Relaxed structures from a DFT study of these cases:
- the reaction CF3COOH → O2CCF3* + H* (opening one of the surface's Si-O bonds) on methylated amorphous SiO2 (a model of SiOCH), with 2.8 Si-CH3 and 1.4 OH per nm²
- the reaction CF3COOH → C2HO2F3(CH3)* (in which the surface's Si-C bond parts, with what it took from the surface in brackets) on methylated amorphous SiO2 (a model of SiOCH), with 2.8 Si-CH3 and 1.4 OH per nm²
- the reaction OH* + CF3COOH → O2CCF3* + H2O on methylated amorphous SiO2 (a model of SiOCH), with 2.8 Si-CH3 and 1.4 OH per nm²
- CF3COOH adsorbed on methylated amorphous SiO2 (a model of SiOCH), with 2.8 Si-CH3 and 1.4 OH per nm²

They can include metastable forms and reference structures, such as a clean host or a free molecule. Learned potentials proposed many of the starting structures, and made any amorphous part.

A slab (C6F3H21O58Si29), relaxed in r2SCAN+rVV10 with the first 34 atoms held:
117
Lattice="12.0481 0 0 -0.1842 12.0409 0 0 0 30" pbc="T T F"
H 6.495 8.504 6
H 1.397 2.37 6.221
H 5.891 4.253 6.189
H 11.44 11.547 6.236
O 0.269 11.59 6.618
O 0.771 2.226 6.933
O 8.161 3.645 7.092
H 10.634 4.226 7.212
Si 6.606 3.958 7.436
Si 6.571 8.685 7.449
Si 0.771 0.764 7.654
O 7.192 10.182 7.744
H 2.94 4.14 7.884
Si 9.444 3.98 8.027
O 5.941 2.668 8.148
O 7.549 7.546 8.092
O 5.076 8.57 8.086
O 2.237 0.405 8.21
O 6.488 5.182 8.481
O 9.145 0.083 8.704
O 11.695 0.874 8.784
O 9.067 5.368 8.81
O 3.884 10.753 8.875
O 9.703 2.679 8.951
Si 7.654 6.183 8.968
Si 7.948 10.878 9
Si 3.326 0.06 9.346
Si 10.2 1.178 9.301
Si 4.285 9.267 9.312
O 8.806 9.659 9.647
O 2.968 8.441 9.835
O 6.863 11.426 10.101
O 5.329 9.28 10.562
O 2.308 11.819 10.685
Si 3.015 4.297 9.332
O 3.02 5.892 9.474
O 4.475 1.162 9.662
Si 5.368 2.513 9.67
O 4.383 3.742 9.991
O 1.801 3.599 10.151
O 7.311 6.46 10.517
Si 2.849 7.024 10.583
O 6.539 2.627 10.808
O 10.323 1.084 10.903
Si 9.202 9.483 11.214
O 1.406 6.791 11.288
O 11.729 3.251 11.547
O 10.676 10.035 11.493
O 4.13 7.042 11.592
Si 1.299 3.315 11.668
O 9.027 7.966 11.716
Si 7.094 11.47 11.712
Si 10.468 2.323 11.936
O 9.043 3.152 11.875
Si 4.983 8.398 11.921
Si 7.579 2.414 12.038
Si 7.688 7.084 11.952
Si 1.998 0.297 12.127
O 7.932 0.847 12.061
O 8.166 10.345 12.098
O 1.973 1.93 12.216
O 0.31 11.839 12.335
O 6.422 7.958 12.514
O 1.688 4.575 12.643
O 5.856 11.277 12.739
Si 1.155 6.121 12.753
Si 11.429 10.615 12.799
O 4.032 9.249 12.913
O 8.015 5.957 13.035
O 2.742 11.602 13.233
O 0.28 9.368 13.299
O 10.758 1.809 13.423
O 11.697 6.123 13.358
O 7.061 2.759 13.535
H 9.232 3.883 13.747
O 1.929 7.176 13.735
O 10.405 11.247 13.898
Si 3.339 10.279 13.951
Si 1.13 8.476 14.353
Si 5.963 11.266 14.395
Si 10.311 0.705 14.529
O 9.155 4.261 14.633
Si 8.503 5.76 14.58
H 6.994 9.104 14.704
H 8.238 10.348 14.723
O 8.751 1.002 14.821
O 6.213 0.739 14.929
Si 7.376 1.878 14.912
Si 11.306 6.467 14.943
O 2.276 9.486 14.885
O 9.715 6.79 14.964
C 7.227 10.113 15.048
O 4.491 10.798 14.964
H 6.219 5.482 15.424
O 0.061 7.845 15.386
C 7.1 6.049 15.728
H 6.838 7.109 15.714
H 11.435 4.149 15.768
O 11.092 0.903 15.913
O 1.805 0.469 15.969
H 0.004 0.761 15.963
H 0.895 5.042 16.043
C 11.853 5.113 16.058
H 7.196 10.125 16.14
H 3.949 11.985 16.141
C 7.221 2.773 16.502
H 6.317 3.383 16.533
C 2.629 0.96 16.703
H 8.084 3.393 16.725
O 3.892 0.64 16.806
H 7.348 5.786 16.757
H 11.557 5.319 17.09
F 2.916 3.241 17.248
H 7.127 2.012 17.28
C 2.293 2.125 17.662
F 0.986 2.354 17.678
F 2.699 1.858 18.907

A slab (C6F3H21O58Si29), relaxed in r2SCAN+rVV10 with the first 34 atoms held:
117
Lattice="12.0481 0 0 -0.1842 12.0409 0 0 0 30" pbc="T T F"
H 6.495 8.504 6
H 1.397 2.37 6.221
H 5.891 4.253 6.189
H 11.44 11.547 6.236
O 0.269 11.59 6.618
O 0.771 2.226 6.933
O 8.161 3.645 7.092
H 10.634 4.226 7.212
Si 6.606 3.958 7.436
Si 6.571 8.685 7.449
Si 0.771 0.764 7.654
O 7.192 10.182 7.744
H 2.94 4.14 7.884
Si 9.444 3.98 8.027
O 5.941 2.668 8.148
O 7.549 7.546 8.092
O 5.076 8.57 8.086
O 2.237 0.405 8.21
O 6.488 5.182 8.481
O 9.145 0.083 8.704
O 11.695 0.874 8.784
O 9.067 5.368 8.81
O 3.884 10.753 8.875
O 9.703 2.679 8.951
Si 7.654 6.183 8.968
Si 7.948 10.878 9
Si 3.326 0.06 9.346
Si 10.2 1.178 9.301
Si 4.285 9.267 9.312
O 8.806 9.659 9.647
O 2.968 8.441 9.835
O 6.863 11.426 10.101
O 5.329 9.28 10.562
O 2.308 11.819 10.685
Si 3.004 4.291 9.332
O 2.961 5.882 9.501
O 4.473 1.167 9.663
Si 5.366 2.519 9.672
O 4.38 3.751 9.988
O 1.793 3.553 10.125
O 7.301 6.465 10.514
Si 2.829 7.032 10.597
O 6.538 2.639 10.812
O 10.331 1.088 10.903
Si 9.211 9.481 11.21
O 1.392 6.826 11.335
O 10.697 10.01 11.467
O 11.738 3.261 11.577
O 4.127 7.036 11.586
Si 1.314 3.305 11.654
O 9.016 7.968 11.719
Si 7.098 11.466 11.714
Si 10.478 2.32 11.942
O 9.053 3.154 11.884
Si 7.666 7.098 11.946
Si 4.962 8.406 11.92
Si 7.583 2.417 12.039
Si 2.013 0.289 12.137
O 7.929 0.851 12.058
O 8.193 10.36 12.093
O 1.974 1.925 12.22
O 0.325 11.82 12.337
O 6.404 7.968 12.516
O 1.744 4.581 12.592
O 5.874 11.252 12.744
Si 1.195 6.111 12.789
Si 11.449 10.585 12.777
O 3.97 9.254 12.867
O 7.991 5.963 13.027
O 0.296 9.332 13.267
O 2.755 11.626 13.262
O 10.765 1.788 13.425
O 7.092 2.772 13.545
O 11.763 6.025 13.473
H 9.205 3.909 13.7
O 1.956 7.168 13.774
O 10.4 11.204 13.863
Si 3.364 10.29 13.963
Si 1.157 8.489 14.355
Si 5.979 11.238 14.411
Si 10.329 0.649 14.506
H 0.422 3.487 14.538
O 9.237 4.324 14.576
Si 8.514 5.811 14.559
H 7.093 9.116 14.67
O 8.784 1.013 14.826
H 8.296 10.393 14.766
O 6.228 0.725 14.912
Si 7.383 1.855 14.907
O 9.715 6.864 14.899
O 2.272 9.517 14.886
Si 11.295 6.534 14.976
O 4.547 10.706 14.951
C 7.285 10.12 15.053
H 1.77 4.247 15.423
O 0.069 7.881 15.385
C 0.9 3.596 15.51
H 6.285 5.423 15.482
C 7.141 6.045 15.746
H 6.823 7.09 15.713
O 11.235 0.718 15.83
H 1.22 2.61 15.845
H 10.211 3.62 15.809
H 7.221 10.089 16.143
O 11.59 5.487 16.165
H 11.142 1.549 16.331
C 7.233 2.762 16.491
H 6.286 3.299 16.547
C 11.934 4.172 16.475
O 10.783 3.37 16.567
H 8.046 3.451 16.705
H 7.437 5.823 16.771
H 7.221 2.003 17.278
C 0.454 4.219 17.91
F 1.602 4.913 17.939
F 0.712 2.976 18.345
F 11.651 4.789 18.762

A slab (C6F3H21O58Si29), relaxed in r2SCAN+rVV10 with the first 34 atoms held:
117
Lattice="12.0481 0 0 -0.1842 12.0409 0 0 0 30" pbc="T T F"
H 6.495 8.504 6
H 1.397 2.37 6.221
H 5.891 4.253 6.189
H 11.44 11.547 6.236
O 0.269 11.59 6.618
O 0.771 2.226 6.933
O 8.161 3.645 7.092
H 10.634 4.226 7.212
Si 6.606 3.958 7.436
Si 6.571 8.685 7.449
Si 0.771 0.764 7.654
O 7.192 10.182 7.744
H 2.94 4.14 7.884
Si 9.444 3.98 8.027
O 5.941 2.668 8.148
O 7.549 7.546 8.092
O 5.076 8.57 8.086
O 2.237 0.405 8.21
O 6.488 5.182 8.481
O 9.145 0.083 8.704
O 11.695 0.874 8.784
O 9.067 5.368 8.81
O 3.884 10.753 8.875
O 9.703 2.679 8.951
Si 7.654 6.183 8.968
Si 7.948 10.878 9
Si 3.326 0.06 9.346
Si 10.2 1.178 9.301
Si 4.285 9.267 9.312
O 8.806 9.659 9.647
O 2.968 8.441 9.835
O 6.863 11.426 10.101
O 5.329 9.28 10.562
O 2.308 11.819 10.685
Si 3.016 4.298 9.332
O 3.021 5.893 9.474
O 4.475 1.162 9.663
Si 5.368 2.514 9.67
O 4.383 3.742 9.991
O 1.802 3.601 10.153
O 7.31 6.461 10.516
Si 2.849 7.025 10.583
O 6.539 2.628 10.808
O 10.323 1.084 10.903
Si 9.203 9.482 11.214
O 1.407 6.79 11.289
O 11.729 3.251 11.546
O 10.677 10.034 11.492
O 4.13 7.043 11.593
Si 1.299 3.316 11.67
O 9.028 7.966 11.716
Si 7.094 11.469 11.712
Si 10.469 2.323 11.936
O 9.044 3.151 11.875
Si 4.984 8.399 11.922
Si 7.579 2.414 12.038
Si 7.688 7.084 11.951
Si 1.999 0.297 12.127
O 7.93 0.847 12.062
O 8.167 10.346 12.098
O 1.974 1.93 12.217
O 0.31 11.84 12.334
O 6.423 7.959 12.514
O 1.687 4.575 12.646
O 5.856 11.275 12.739
Si 1.155 6.122 12.755
Si 11.43 10.615 12.798
O 4.033 9.249 12.914
O 8.014 5.955 13.032
O 2.742 11.603 13.233
O 0.283 9.369 13.296
O 10.76 1.808 13.423
O 11.695 6.127 13.357
O 7.062 2.761 13.536
H 9.236 3.884 13.744
O 1.928 7.176 13.737
O 10.407 11.247 13.898
Si 3.339 10.279 13.952
Si 1.13 8.477 14.353
Si 5.965 11.265 14.394
Si 10.313 0.705 14.528
O 9.16 4.262 14.63
Si 8.502 5.758 14.577
H 7 9.104 14.701
H 8.24 10.351 14.729
O 8.754 1.001 14.818
O 6.217 0.738 14.928
Si 7.379 1.878 14.912
Si 11.302 6.471 14.942
O 2.276 9.486 14.886
O 9.71 6.794 14.961
C 7.228 10.112 15.049
O 4.491 10.799 14.965
H 6.228 5.445 15.425
O 0.056 7.849 15.384
C 7.093 6.04 15.72
H 6.806 7.092 15.683
H 11.44 4.152 15.76
O 11.093 0.902 15.912
O 1.804 0.463 15.962
H 0.004 0.757 15.963
H 0.889 5.057 16.055
C 11.846 5.118 16.059
H 7.193 10.12 16.141
H 3.95 11.991 16.129
C 7.229 2.769 16.504
H 6.309 3.351 16.555
C 2.636 0.987 16.664
H 8.079 3.411 16.715
O 3.898 0.669 16.771
H 7.345 5.803 16.754
F 2.854 3.308 17.01
H 11.537 5.317 17.087
H 7.173 2.001 17.281
C 2.31 2.206 17.557
F 0.998 2.385 17.647
F 2.81 2.062 18.787

A slab (C6F3H21O58Si29), relaxed in r2SCAN+rVV10 with the first 34 atoms held:
117
Lattice="12.0481 0 0 -0.1842 12.0409 0 0 0 30" pbc="T T F"
H 6.495 8.504 6
H 1.397 2.37 6.221
H 5.891 4.253 6.189
H 11.44 11.547 6.236
O 0.269 11.59 6.618
O 0.771 2.226 6.933
O 8.161 3.645 7.092
H 10.634 4.226 7.212
Si 6.606 3.958 7.436
Si 6.571 8.685 7.449
Si 0.771 0.764 7.654
O 7.192 10.182 7.744
H 2.94 4.14 7.884
Si 9.444 3.98 8.027
O 5.941 2.668 8.148
O 7.549 7.546 8.092
O 5.076 8.57 8.086
O 2.237 0.405 8.21
O 6.488 5.182 8.481
O 9.145 0.083 8.704
O 11.695 0.874 8.784
O 9.067 5.368 8.81
O 3.884 10.753 8.875
O 9.703 2.679 8.951
Si 7.654 6.183 8.968
Si 7.948 10.878 9
Si 3.326 0.06 9.346
Si 10.2 1.178 9.301
Si 4.285 9.267 9.312
O 8.806 9.659 9.647
O 2.968 8.441 9.835
O 6.863 11.426 10.101
O 5.329 9.28 10.562
O 2.308 11.819 10.685
Si 3.006 4.299 9.336
O 2.98 5.892 9.495
O 4.473 1.167 9.663
Si 5.367 2.518 9.674
O 4.382 3.751 9.987
O 1.798 3.593 10.16
O 7.299 6.468 10.514
Si 2.839 7.033 10.601
O 6.53 2.635 10.828
O 10.336 1.087 10.9
Si 9.217 9.475 11.205
O 1.408 6.813 11.347
O 10.71 9.994 11.443
O 11.735 3.27 11.576
O 4.132 7.042 11.594
Si 1.308 3.32 11.684
O 9.018 7.963 11.719
Si 7.109 11.465 11.713
Si 10.476 2.326 11.929
O 9.054 3.161 11.855
Si 7.665 7.098 11.947
Si 4.967 8.413 11.923
Si 7.593 2.414 12.04
Si 2.014 0.3 12.135
O 7.943 0.849 12.053
O 8.206 10.36 12.088
O 1.976 1.932 12.22
O 0.325 11.829 12.328
O 6.409 7.977 12.518
O 1.721 4.581 12.653
Si 11.464 10.576 12.747
O 5.889 11.254 12.749
Si 1.197 6.121 12.809
O 3.977 9.265 12.869
O 7.973 5.959 13.029
O 0.343 9.336 13.216
O 2.762 11.642 13.258
O 10.742 1.777 13.406
O 11.759 6.084 13.482
O 7.151 2.757 13.566
H 9.206 3.938 13.667
O 1.968 7.178 13.792
O 10.4 11.164 13.834
Si 3.378 10.311 13.96
Si 1.177 8.517 14.338
Si 5.998 11.236 14.417
Si 10.365 0.616 14.477
O 9.326 4.355 14.535
Si 8.54 5.809 14.548
H 8.291 10.315 14.674
O 8.822 0.942 14.845
H 7.036 9.087 14.767
O 6.265 0.72 14.927
Si 7.444 1.824 14.92
O 9.687 6.937 14.859
O 2.284 9.542 14.886
Si 11.265 6.626 14.96
O 4.558 10.724 14.952
H 10.957 3.63 15.134
C 7.295 10.107 15.054
O 11.876 3.455 15.421
O 0.064 7.955 15.371
H 1.967 4.96 15.474
H 6.344 5.338 15.514
O 11.348 0.694 15.747
H 6.825 7.023 15.736
C 7.181 5.991 15.762
H 11.686 1.58 15.944
H 7.315 10.164 16.145
O 11.464 5.582 16.185
C 0.131 4.408 16.403
C 7.341 2.742 16.499
C 1.628 4.616 16.451
H 6.377 3.24 16.605
H 8.138 3.464 16.639
H 2.129 3.676 16.678
H 7.505 5.778 16.781
H 1.879 5.359 17.206
H 7.415 1.997 17.296
F 10.325 3.682 17.712
C 11.653 3.882 17.759
F 0.179 2.703 18.053
F 11.908 4.728 18.761

A slab (C6F3H21O58Si29), relaxed in r2SCAN+rVV10 with the first 34 atoms held:
117
Lattice="12.0481 0 0 -0.1842 12.0409 0 0 0 30" pbc="T T F"
H 6.495 8.504 6
H 1.397 2.37 6.221
H 5.891 4.253 6.189
H 11.44 11.547 6.236
O 0.269 11.59 6.618
O 0.771 2.226 6.933
O 8.161 3.645 7.092
H 10.634 4.226 7.212
Si 6.606 3.958 7.436
Si 6.571 8.685 7.449
Si 0.771 0.764 7.654
O 7.192 10.182 7.744
H 2.94 4.14 7.884
Si 9.444 3.98 8.027
O 5.941 2.668 8.148
O 7.549 7.546 8.092
O 5.076 8.57 8.086
O 2.237 0.405 8.21
O 6.488 5.182 8.481
O 9.145 0.083 8.704
O 11.695 0.874 8.784
O 9.067 5.368 8.81
O 3.884 10.753 8.875
O 9.703 2.679 8.951
Si 7.654 6.183 8.968
Si 7.948 10.878 9
Si 3.326 0.06 9.346
Si 10.2 1.178 9.301
Si 4.285 9.267 9.312
O 8.806 9.659 9.647
O 2.968 8.441 9.835
O 6.863 11.426 10.101
O 5.329 9.28 10.562
O 2.308 11.819 10.685
Si 3.015 4.297 9.332
O 3.005 5.892 9.477
O 4.474 1.164 9.663
Si 5.37 2.515 9.673
O 4.384 3.745 9.99
O 1.8 3.599 10.152
O 7.3 6.467 10.514
Si 2.852 7.026 10.585
O 6.536 2.631 10.819
O 10.33 1.087 10.904
Si 9.204 9.473 11.208
O 1.416 6.803 11.311
O 10.693 10.006 11.447
O 11.728 3.261 11.551
O 4.137 7.036 11.588
Si 1.299 3.314 11.668
O 9.015 7.962 11.721
Si 7.1 11.463 11.715
Si 10.473 2.325 11.938
O 9.049 3.15 11.88
Si 4.966 8.409 11.92
Si 7.584 2.409 12.045
Si 7.664 7.093 11.952
Si 2.007 0.298 12.131
O 7.938 0.844 12.053
O 8.19 10.352 12.095
O 1.969 1.93 12.212
O 0.316 11.83 12.316
O 6.407 7.978 12.517
O 1.691 4.572 12.647
Si 11.445 10.592 12.747
Si 1.167 6.115 12.765
O 5.876 11.258 12.75
O 3.965 9.254 12.865
O 7.967 5.961 13.038
O 0.305 9.345 13.237
O 2.738 11.626 13.261
O 10.781 1.797 13.421
O 11.708 6.134 13.367
O 7.096 2.743 13.555
H 9.221 3.917 13.743
O 1.933 7.155 13.775
O 10.401 11.196 13.846
Si 3.358 10.294 13.956
Si 1.153 8.49 14.317
Si 5.976 11.234 14.418
Si 10.343 0.656 14.481
O 9.201 4.321 14.62
Si 8.494 5.796 14.574
H 7.071 9.092 14.649
O 8.794 0.963 14.808
H 8.278 10.366 14.801
O 6.247 0.711 14.944
Si 7.411 1.837 14.918
Si 11.274 6.501 14.927
O 9.698 6.865 14.893
O 2.26 9.513 14.878
O 4.535 10.712 14.949
C 7.26 10.087 15.057
O 0.029 7.917 15.358
H 6.259 5.467 15.522
O 11.288 0.826 15.779
C 7.134 6.068 15.772
H 6.841 7.119 15.753
H 11.429 4.229 15.85
C 11.803 5.215 16.121
H 7.154 10.036 16.143
H 0.846 5.177 16.169
H 11.223 9.092 16.273
H 11.323 0.076 16.381
C 7.317 2.743 16.506
H 6.411 3.345 16.572
H 8.182 3.375 16.684
H 7.445 5.837 16.791
O 10.757 9.827 16.755
H 11.437 5.466 17.12
H 7.268 1.987 17.294
C 9.847 9.294 17.558
F 8.973 11.528 17.635
O 9.619 8.13 17.726
C 9.107 10.397 18.348
F 7.896 9.985 18.709
F 9.805 10.691 19.455

A slab (C6F3H21O58Si29), relaxed in r2SCAN+rVV10 with the first 34 atoms held:
117
Lattice="12.0481 0 0 -0.1842 12.0409 0 0 0 30" pbc="T T F"
H 6.495 8.504 6
H 1.397 2.37 6.221
H 5.891 4.253 6.189
H 11.44 11.547 6.236
O 0.269 11.59 6.618
O 0.771 2.226 6.933
O 8.161 3.645 7.092
H 10.634 4.226 7.212
Si 6.606 3.958 7.436
Si 6.571 8.685 7.449
Si 0.771 0.764 7.654
O 7.192 10.182 7.744
H 2.94 4.14 7.884
Si 9.444 3.98 8.027
O 5.941 2.668 8.148
O 7.549 7.546 8.092
O 5.076 8.57 8.086
O 2.237 0.405 8.21
O 6.488 5.182 8.481
O 9.145 0.083 8.704
O 11.695 0.874 8.784
O 9.067 5.368 8.81
O 3.884 10.753 8.875
O 9.703 2.679 8.951
Si 7.654 6.183 8.968
Si 7.948 10.878 9
Si 3.326 0.06 9.346
Si 10.2 1.178 9.301
Si 4.285 9.267 9.312
O 8.806 9.659 9.647
O 2.968 8.441 9.835
O 6.863 11.426 10.101
O 5.329 9.28 10.562
O 2.308 11.819 10.685
Si 3.016 4.298 9.333
O 3.022 5.893 9.473
O 4.475 1.162 9.663
Si 5.368 2.513 9.67
O 4.383 3.742 9.991
O 1.802 3.603 10.154
O 7.31 6.461 10.516
Si 2.849 7.024 10.583
O 6.539 2.627 10.808
O 10.323 1.084 10.903
Si 9.203 9.483 11.214
O 1.407 6.79 11.289
O 11.729 3.251 11.547
O 10.677 10.036 11.491
O 4.13 7.043 11.593
Si 1.299 3.317 11.67
O 9.028 7.967 11.716
Si 7.094 11.469 11.711
Si 10.468 2.324 11.936
O 9.043 3.152 11.874
Si 4.984 8.399 11.921
Si 7.579 2.415 12.038
Si 7.689 7.084 11.951
Si 1.999 0.298 12.127
O 7.931 0.847 12.062
O 8.168 10.346 12.097
O 1.975 1.931 12.216
O 0.31 11.842 12.335
O 6.423 7.959 12.514
O 1.687 4.575 12.648
O 5.856 11.274 12.738
Si 1.155 6.122 12.755
Si 11.43 10.617 12.798
O 4.033 9.249 12.914
O 8.015 5.956 13.032
O 2.744 11.603 13.232
O 0.282 9.371 13.296
O 10.758 1.81 13.423
O 11.696 6.126 13.357
O 7.062 2.761 13.536
H 9.237 3.884 13.748
O 1.928 7.178 13.736
O 10.405 11.249 13.897
Si 3.34 10.28 13.952
Si 1.129 8.479 14.353
Si 5.964 11.264 14.394
Si 10.312 0.707 14.529
O 9.159 4.262 14.633
Si 8.502 5.759 14.578
H 7 9.103 14.7
H 8.239 10.351 14.725
O 8.753 1.004 14.821
O 6.216 0.738 14.926
Si 7.377 1.878 14.912
Si 11.302 6.472 14.942
O 2.276 9.488 14.885
O 9.71 6.794 14.961
C 7.229 10.112 15.047
O 4.492 10.799 14.964
H 6.227 5.451 15.426
O 0.057 7.85 15.384
C 7.094 6.042 15.722
H 6.81 7.096 15.688
H 11.44 4.154 15.762
O 1.808 0.492 15.948
O 11.094 0.904 15.912
H 0.008 0.774 15.955
H 0.891 5.057 16.055
C 11.847 5.12 16.059
H 7.195 10.12 16.139
H 3.951 12.011 16.127
C 7.217 2.77 16.503
H 6.295 3.35 16.547
C 2.638 1.011 16.656
H 8.063 3.416 16.717
O 3.899 0.689 16.768
H 7.345 5.802 16.755
F 2.897 3.325 17.052
H 11.539 5.319 17.088
H 7.158 2.005 17.281
C 2.313 2.224 17.558
F 1.002 2.429 17.609
F 2.77 2.044 18.8

A slab (C4H20O56Si29), relaxed in r2SCAN+rVV10 with the first 34 atoms held:
109
Lattice="12.0481 0 0 -0.1842 12.0409 0 0 0 30" pbc="T T F"
H 6.495 8.504 6
H 1.397 2.37 6.221
H 5.891 4.253 6.189
H 11.44 11.547 6.236
O 0.269 11.59 6.618
O 0.771 2.226 6.933
O 8.161 3.645 7.092
H 10.634 4.226 7.212
Si 6.606 3.958 7.436
Si 6.571 8.685 7.449
Si 0.771 0.764 7.654
O 7.192 10.182 7.744
H 2.94 4.14 7.884
Si 9.444 3.98 8.027
O 5.941 2.668 8.148
O 7.549 7.546 8.092
O 5.076 8.57 8.086
O 2.237 0.405 8.21
O 6.488 5.182 8.481
O 9.145 0.083 8.704
O 11.695 0.874 8.784
O 9.067 5.368 8.81
O 3.884 10.753 8.875
O 9.703 2.679 8.951
Si 7.654 6.183 8.968
Si 7.948 10.878 9
Si 3.326 0.06 9.346
Si 10.2 1.178 9.301
Si 4.285 9.267 9.312
O 8.806 9.659 9.647
O 2.968 8.441 9.835
O 6.863 11.426 10.101
O 5.329 9.28 10.562
O 2.308 11.819 10.685
Si 3.014 4.297 9.332
O 3.009 5.892 9.47
O 4.473 1.164 9.663
Si 5.367 2.515 9.67
O 4.383 3.745 9.99
O 1.801 3.596 10.151
O 7.306 6.466 10.516
Si 2.849 7.024 10.582
O 6.539 2.629 10.808
O 10.326 1.085 10.903
Si 9.203 9.481 11.211
O 1.409 6.794 11.295
O 10.682 10.029 11.471
O 11.729 3.255 11.55
O 4.137 7.033 11.582
Si 1.3 3.315 11.669
O 9.019 7.969 11.72
Si 7.092 11.466 11.715
Si 10.47 2.325 11.934
O 9.045 3.15 11.878
Si 4.968 8.402 11.919
Si 7.578 2.413 12.038
Si 7.674 7.093 11.952
Si 2.009 0.295 12.132
O 7.931 0.847 12.063
O 8.181 10.355 12.097
O 1.969 1.928 12.217
O 0.319 11.83 12.335
O 6.409 7.968 12.517
O 1.691 4.574 12.644
O 5.864 11.261 12.744
Si 1.162 6.121 12.758
Si 11.44 10.598 12.776
O 3.971 9.249 12.866
O 8 5.965 13.034
O 0.282 9.346 13.272
O 2.738 11.621 13.264
O 10.767 1.798 13.419
O 11.703 6.124 13.363
O 7.069 2.761 13.538
H 9.213 3.893 13.736
O 1.937 7.17 13.746
O 10.42 11.226 13.89
Si 3.355 10.281 13.957
Si 1.136 8.477 14.344
Si 5.965 11.247 14.411
Si 10.312 0.683 14.503
O 9.169 4.279 14.621
Si 8.502 5.772 14.575
H 7.06 9.115 14.711
H 8.276 10.382 14.723
O 8.772 1.013 14.828
O 6.222 0.729 14.926
Si 7.375 1.867 14.909
Si 11.301 6.483 14.941
O 2.255 9.51 14.88
O 4.531 10.712 14.949
O 9.71 6.81 14.953
C 7.272 10.13 15.051
H 6.232 5.464 15.434
O 0.059 7.861 15.38
C 7.102 6.051 15.729
H 6.819 7.106 15.702
H 11.425 4.173 15.785
O 11.136 0.857 15.885
H 11.93 0.338 16.015
H 0.876 5.073 16.082
C 11.833 5.139 16.077
H 7.244 10.139 16.144
C 7.241 2.77 16.497
H 6.331 3.368 16.543
H 8.1 3.404 16.697
H 7.359 5.805 16.759
H 11.516 5.356 17.1
H 7.176 2.012 17.281

A slab (C4H20O56Si29), relaxed in r2SCAN+rVV10 with the first 34 atoms held:
109
Lattice="12.0481 0 0 -0.1842 12.0409 0 0 0 30" pbc="T T F"
H 6.495 8.504 6
H 1.397 2.37 6.221
H 5.891 4.253 6.189
H 11.44 11.547 6.235
O 0.269 11.591 6.618
O 0.771 2.226 6.933
O 8.161 3.645 7.092
H 10.633 4.226 7.212
Si 6.606 3.958 7.436
Si 6.571 8.685 7.449
Si 0.771 0.764 7.654
O 7.192 10.182 7.744
H 2.94 4.14 7.884
Si 9.444 3.98 8.027
O 5.941 2.668 8.148
O 7.549 7.546 8.092
O 5.076 8.57 8.086
O 2.237 0.405 8.21
O 6.488 5.182 8.481
O 9.145 0.083 8.704
O 11.695 0.874 8.784
O 9.067 5.368 8.81
O 3.884 10.753 8.875
O 9.703 2.679 8.951
Si 7.654 6.183 8.968
Si 7.948 10.878 9.001
Si 3.326 0.06 9.346
Si 10.2 1.178 9.301
Si 4.285 9.267 9.312
O 8.806 9.659 9.647
O 2.968 8.441 9.835
O 6.863 11.426 10.101
O 5.329 9.28 10.562
O 2.308 11.819 10.685
Si 3.016 4.298 9.331
O 3.016 5.893 9.467
O 4.473 1.163 9.661
Si 5.366 2.513 9.668
O 4.384 3.744 9.991
O 1.802 3.601 10.151
O 7.306 6.462 10.516
Si 2.851 7.023 10.578
O 6.537 2.621 10.807
O 10.322 1.087 10.904
Si 9.203 9.481 11.213
O 1.408 6.792 11.286
O 11.726 3.26 11.541
O 10.68 10.027 11.48
O 4.134 7.032 11.583
Si 1.298 3.315 11.667
O 9.019 7.967 11.72
Si 7.092 11.466 11.715
Si 10.465 2.335 11.926
O 9.037 3.156 11.868
Si 4.968 8.402 11.918
Si 7.577 2.411 12.035
Si 7.674 7.09 11.951
Si 2.005 0.293 12.134
O 7.933 0.845 12.072
O 8.176 10.351 12.097
O 1.965 1.929 12.214
O 0.314 11.833 12.334
O 6.408 7.963 12.517
O 1.682 4.576 12.645
Si 1.154 6.124 12.749
O 5.861 11.264 12.74
Si 11.432 10.607 12.786
O 3.975 9.247 12.869
O 8.003 5.961 13.034
O 11.692 6.131 13.348
O 0.265 9.356 13.297
O 2.737 11.615 13.259
O 10.753 1.823 13.418
O 7.067 2.763 13.535
O 1.925 7.173 13.738
H 9.202 3.882 13.761
O 10.39 11.244 13.874
Si 3.352 10.279 13.959
Si 1.132 8.48 14.352
Si 5.964 11.241 14.405
Si 10.316 0.694 14.495
O 9.153 4.276 14.642
Si 8.495 5.775 14.577
H 7.103 9.123 14.639
H 8.284 10.415 14.771
O 6.23 0.722 14.922
O 8.783 1.046 14.863
Si 7.366 1.873 14.907
Si 11.3 6.482 14.929
O 2.265 9.496 14.881
O 4.532 10.712 14.948
O 9.709 6.804 14.96
C 7.274 10.122 15.042
O 0.061 7.846 15.387
H 6.23 5.463 15.456
H 11.441 4.158 15.683
C 7.093 6.073 15.724
H 6.797 7.122 15.656
O 11.256 0.758 15.81
H 0.882 5.056 16.046
C 11.838 5.111 16.033
H 7.199 10.072 16.131
H 11.155 1.508 16.397
C 7.182 2.784 16.488
H 6.254 3.354 16.507
H 8.013 3.451 16.701
H 7.358 5.871 16.762
H 11.504 5.279 17.058
H 7.118 2.033 17.279
